Relaxed structures: F-43m BeS(111)B on R-3m RbHoO2(0001)

4 cells of BeS(111)B on 4 of RbHoO2(0001), with [1-10] along [1-210]; the film is strained by +0.2% and +0.2% in the plane and +0.0% along its normal. The learned potential PET-MAD placed the film on the substrate, for up to three pairs of terminations. DFT then relaxed up to 6 Å on each side of the interface, with the rest of the substrate held and the rest of the film rigid, and the same atoms of each slab alone.

The interface (32 Be, 12 Ho, 24 O, 12 Rb and 32 S atoms), relaxed in r2SCAN+rVV10:
112
Lattice="-6.891 0 0 3.4455 -5.9678 0 0 0 56" pbc="T T F"
Rb -1.852 -3.061 7.427
Rb -3.575 -0.077 7.427
O -0.068 -4.015 9.267
O -1.791 -1.031 9.267
O -3.406 -3.952 9.375
O -5.129 -0.968 9.375
Ho 1.727 -4.968 10.367
Ho 0.004 -1.984 10.367
Ho -1.739 -4.98 10.513
Ho -3.462 -1.996 10.513
O 0.02 -5.952 11.641
O -1.703 -2.969 11.641
O 1.684 -3.003 11.589
O -0.039 -0.019 11.589
Rb -3.446 -3.979 13.69
Rb 0 -3.979 13.69
Rb -5.168 -0.995 13.69
Rb -1.723 -0.995 13.69
O -1.723 -4.973 15.79
O 1.723 -4.973 15.79
O -3.446 -1.989 15.79
O 0 -1.989 15.79
Ho -1.723 -2.984 16.927
Ho 1.723 -2.984 16.927
Ho -3.446 0 16.927
Ho 0 0 16.927
O -3.446 -3.979 18.065
O 0 -3.979 18.065
O -5.168 -0.995 18.065
O -1.723 -0.995 18.065
Rb -1.723 -4.973 20.165
Rb 1.723 -4.973 20.165
Rb -3.446 -1.989 20.165
Rb 0 -1.989 20.165
O 0.07 -5.929 22.274
O 3.407 -5.929 22.273
O -1.707 -2.976 22.298
O 1.738 -3.039 22.273
Ho -5.152 -0.987 23.329
Ho -3.398 -3.953 23.433
Ho -0.014 -3.953 23.433
Ho -1.706 -1.022 23.433
O -1.706 -4.971 24.42
O -3.433 -1.978 24.42
O 0.024 -1.977 24.42
O 1.742 -4.964 24.964
Be 1.753 -4.959 26.417
Rb -5.138 -0.98 26.44
Rb -1.69 -2.968 26.471
S 1.768 -4.951 28.436
S -1.677 -4.973 28.864
S -3.42 -1.955 28.864
S 0.061 -1.958 28.864
Be -3.337 -3.92 29.485
Be -0.015 -3.923 29.484
Be -1.678 -1.042 29.484
Be -5.124 -0.973 29.628
S -3.422 -3.969 31.6
S 0.07 -3.97 31.599
S -1.677 -0.944 31.599
S -5.122 -0.972 31.693
Be -3.404 -5.942 32.327
Be 0.052 -5.942 32.327
Be -5.122 -2.967 32.327
Be -1.675 -2.961 32.285
S -3.4 -5.945 34.425
S 0.046 -5.945 34.425
S -5.122 -2.962 34.425
S -1.677 -2.962 34.425
Be -1.677 -4.951 35.127
Be 1.768 -4.951 35.127
Be -3.4 -1.967 35.127
Be 0.046 -1.967 35.127
S -1.677 -4.951 37.234
S 1.768 -4.951 37.234
S -3.4 -1.967 37.234
S 0.046 -1.967 37.234
Be -3.4 -3.956 37.936
Be 0.046 -3.956 37.936
Be -5.122 -0.972 37.936
Be -1.677 -0.972 37.936
S -3.4 -3.956 40.043
S 0.046 -3.956 40.043
S -5.122 -0.972 40.043
S -1.677 -0.972 40.043
Be -3.4 -5.945 40.745
Be 0.046 -5.945 40.745
Be -5.122 -2.962 40.745
Be -1.677 -2.962 40.745
S -3.4 -5.945 42.852
S 0.046 -5.945 42.852
S -5.122 -2.962 42.852
S -1.677 -2.962 42.852
Be -1.677 -4.951 43.555
Be 1.768 -4.951 43.555
Be -3.4 -1.967 43.555
Be 0.046 -1.967 43.555
S 1.768 -4.95 45.649
S -1.677 -4.945 45.654
S -3.396 -1.967 45.654
S 0.042 -1.968 45.654
Be -5.123 -0.97 46.296
Be -3.398 -3.953 46.383
Be 0.042 -3.954 46.383
Be -1.677 -0.975 46.384
S -3.34 -3.915 48.486
S -0.018 -3.915 48.486
S -5.125 -0.967 48.467
S -1.68 -1.035 48.486
Be 0.137 -5.884 48.57
Be 3.393 -5.885 48.571
Be 1.766 -3.067 48.57

The strained slab of F-43m BeS(111)B alone (32 Be and 32 S atoms), relaxed in r2SCAN+rVV10:
64
Lattice="-6.891 0 0 3.4455 -5.9678 0 0 0 33.6" pbc="T T F"
Be 0.058 -5.942 6.68
S -1.628 -4.968 7.095
S 1.744 -4.968 7.095
S 0.058 -1.963 7.102
S -3.388 -1.921 7.095
Be -3.388 -3.953 7.827
Be 0.058 -3.833 7.911
Be -5.213 -1.028 7.911
Be -1.562 -1.028 7.911
S -3.388 -3.951 9.928
S 0.058 -3.95 9.999
S -5.111 -0.967 9.999
S -1.664 -0.967 9.999
Be -3.387 -5.944 10.678
Be 0.058 -5.94 10.682
Be -5.114 -2.954 10.678
Be -1.661 -2.954 10.678
S -3.387 -5.938 12.783
S 0.058 -5.938 12.783
S -5.11 -2.954 12.783
S -1.664 -2.954 12.783
Be -1.664 -4.943 13.485
Be 1.781 -4.943 13.485
Be -3.387 -1.959 13.485
Be 0.058 -1.959 13.485
S -1.664 -4.943 15.592
S 1.781 -4.943 15.592
S -3.387 -1.959 15.592
S 0.058 -1.959 15.592
Be -3.387 -3.949 16.294
Be 0.058 -3.949 16.294
Be -5.11 -0.965 16.294
Be -1.664 -0.965 16.294
S -3.387 -3.949 18.401
S 0.058 -3.949 18.401
S -5.11 -0.965 18.401
S -1.664 -0.965 18.401
Be -3.387 -5.938 19.103
Be 0.058 -5.938 19.103
Be -5.11 -2.954 19.103
Be -1.664 -2.954 19.103
S -3.387 -5.938 21.21
S 0.058 -5.938 21.21
S -5.11 -2.954 21.21
S -1.664 -2.954 21.21
Be -1.664 -4.943 21.912
Be 1.781 -4.943 21.912
Be -3.387 -1.959 21.912
Be 0.058 -1.959 21.912
S -1.665 -4.937 24.012
S 1.781 -4.943 24.007
S -3.383 -1.96 24.012
S 0.055 -1.961 24.012
Be -3.385 -3.945 24.741
Be 0.055 -3.946 24.741
Be -5.11 -0.962 24.654
Be -1.665 -0.968 24.742
S -3.327 -3.908 26.843
S -0.006 -3.907 26.844
S -5.112 -0.96 26.825
S -1.667 -1.028 26.844
Be -3.486 -5.877 26.928
Be 0.15 -5.876 26.928
Be -5.112 -3.059 26.927

The interface (32 Be, 12 Ho, 24 O, 12 Rb and 32 S atoms), relaxed in r2SCAN+rVV10:
112
Lattice="-6.891 0 0 3.4455 -5.9678 0 0 0 60.48" pbc="T T F"
Rb -1.852 -3.061 7.867
Rb -3.575 -0.077 7.867
O -0.068 -4.015 9.706
O -1.791 -1.031 9.706
O -3.406 -3.952 9.815
O -5.129 -0.968 9.815
Ho 1.727 -4.968 10.807
Ho 0.004 -1.984 10.807
Ho -1.739 -4.98 10.953
Ho -3.462 -1.996 10.953
O 1.684 -3.003 12.029
O -0.039 -0.019 12.029
O 0.02 -5.952 12.081
O -1.703 -2.969 12.081
Rb -3.446 -3.979 14.13
Rb 0 -3.979 14.13
Rb -5.168 -0.995 14.13
Rb -1.723 -0.995 14.13
O -1.723 -4.973 16.23
O 1.723 -4.973 16.23
O -3.446 -1.989 16.23
O 0 -1.989 16.23
Ho -1.723 -2.984 17.367
Ho 1.723 -2.984 17.367
Ho -3.446 0 17.367
Ho 0 0 17.367
O -3.446 -3.979 18.505
O 0 -3.979 18.505
O -5.168 -0.995 18.505
O -1.723 -0.995 18.505
Rb -1.723 -4.973 20.605
Rb 1.723 -4.973 20.605
Rb -3.446 -1.989 20.605
Rb 0 -1.989 20.605
O -3.426 -5.954 22.712
O -5.15 -2.967 22.712
O -1.759 -3.001 22.657
O -3.484 -0.018 22.66
Ho -0.006 -3.977 23.784
Ho -1.729 -0.994 23.784
Ho -3.471 -3.989 23.914
Ho -5.193 -1.005 23.919
O 1.661 -5.005 24.876
O -0.063 -2.022 24.883
O -1.678 -4.939 24.975
O -3.398 -1.96 24.975
Rb 0.078 -5.911 26.9
Rb -1.658 -2.935 26.889
S -1.732 -4.893 29.96
S 1.751 -4.896 29.957
S -3.43 -1.949 29.96
Be -3.441 -3.916 30.738
Be 0.013 -4.366 30.83
Be -4.768 -0.705 30.818
Be -2.103 -0.699 30.831
S 0.005 -3.902 32.845
S -5.172 -0.935 32.837
S -1.708 -0.935 32.846
S -3.441 -3.914 32.855
Be -3.44 -5.886 33.536
Be -5.148 -2.927 33.536
Be -1.733 -2.928 33.537
Be 0.004 -5.903 33.551
S -3.44 -5.903 35.649
S 0.005 -5.903 35.649
S -5.163 -2.919 35.649
S -1.718 -2.919 35.649
Be -1.718 -4.908 36.352
Be 1.728 -4.908 36.352
Be -3.44 -1.924 36.352
Be 0.005 -1.924 36.352
S -1.718 -4.908 38.459
S 1.728 -4.908 38.459
S -3.44 -1.924 38.459
S 0.005 -1.924 38.459
Be -3.44 -3.913 39.161
Be 0.005 -3.913 39.161
Be -5.163 -0.929 39.161
Be -1.718 -0.929 39.161
S -3.44 -3.913 41.268
S 0.005 -3.913 41.268
S -5.163 -0.929 41.268
S -1.718 -0.929 41.268
Be -3.44 -5.903 41.97
Be 0.005 -5.903 41.97
Be -5.163 -2.919 41.97
Be -1.718 -2.919 41.97
S -3.44 -5.903 44.077
S 0.005 -5.903 44.077
S -5.163 -2.919 44.077
S -1.718 -2.919 44.077
Be -1.718 -4.908 44.779
Be 1.728 -4.908 44.779
Be -3.44 -1.924 44.779
Be 0.005 -1.924 44.779
S -1.719 -4.907 46.904
S 1.73 -4.907 46.903
S -3.441 -1.924 46.904
S 0.008 -1.921 46.896
Be -3.441 -3.911 47.543
Be 0.005 -3.912 47.557
Be -5.162 -0.927 47.565
Be -1.718 -0.928 47.559
S 0.003 -3.946 49.707
S -5.131 -0.907 49.723
S -1.751 -0.91 49.713
S -3.444 -3.912 49.781
Be -3.446 -5.954 49.991
Be -5.214 -2.89 49.993
Be -1.674 -2.89 49.984
Be 0.01 -5.89 50.721
S 0.043 -5.861 52.594

The strained slab of F-43m BeS(111)B alone (32 Be and 32 S atoms), relaxed in r2SCAN+rVV10:
64
Lattice="-6.891 0 0 3.4455 -5.9678 0 0 0 35.84" pbc="T T F"
S -1.754 -4.902 6.61
S 1.725 -4.902 6.61
S -3.46 -1.947 6.61
Be -0.014 -4.353 7.438
Be -3.46 -3.917 7.386
Be -4.805 -0.715 7.438
Be -2.115 -0.715 7.438
S -3.459 -3.916 9.502
S -0.013 -3.898 9.47
S -5.198 -0.941 9.47
S -1.721 -0.941 9.47
Be -3.459 -5.885 10.168
Be -0.014 -5.906 10.181
Be -5.164 -2.932 10.168
Be -1.754 -2.932 10.168
S -3.458 -5.904 12.28
S -0.013 -5.904 12.28
S -5.181 -2.92 12.28
S -1.735 -2.92 12.28
Be -1.735 -4.91 12.983
Be 1.71 -4.91 12.983
Be -3.458 -1.926 12.983
Be -0.013 -1.926 12.983
S -1.735 -4.91 15.089
S 1.71 -4.91 15.089
S -3.458 -1.926 15.089
S -0.013 -1.926 15.089
Be -3.458 -3.915 15.792
Be -0.013 -3.915 15.792
Be -5.181 -0.931 15.792
Be -1.735 -0.931 15.792
S -3.458 -3.915 17.899
S -0.013 -3.915 17.899
S -5.181 -0.931 17.899
S -1.735 -0.931 17.899
Be -3.458 -5.904 18.601
Be -0.013 -5.904 18.601
Be -5.181 -2.92 18.601
Be -1.735 -2.92 18.601
S -3.458 -5.904 20.708
S -0.013 -5.904 20.708
S -5.181 -2.92 20.708
S -1.735 -2.92 20.708
Be -1.735 -4.91 21.41
Be 1.71 -4.91 21.41
Be -3.458 -1.926 21.41
Be -0.013 -1.926 21.41
S -1.737 -4.909 23.535
S 1.712 -4.908 23.534
S -3.459 -1.925 23.535
S -0.01 -1.923 23.527
Be -3.458 -3.913 24.174
Be -0.013 -3.914 24.188
Be -5.18 -0.928 24.196
Be -1.736 -0.93 24.19
S -0.015 -3.948 26.338
S -1.768 -0.912 26.344
S -3.462 -3.913 26.412
S -5.148 -0.908 26.354
Be 3.428 -5.956 26.621
Be -1.692 -2.892 26.615
Be 1.659 -2.892 26.624
Be -0.007 -5.891 27.352
S 0.026 -5.863 29.225
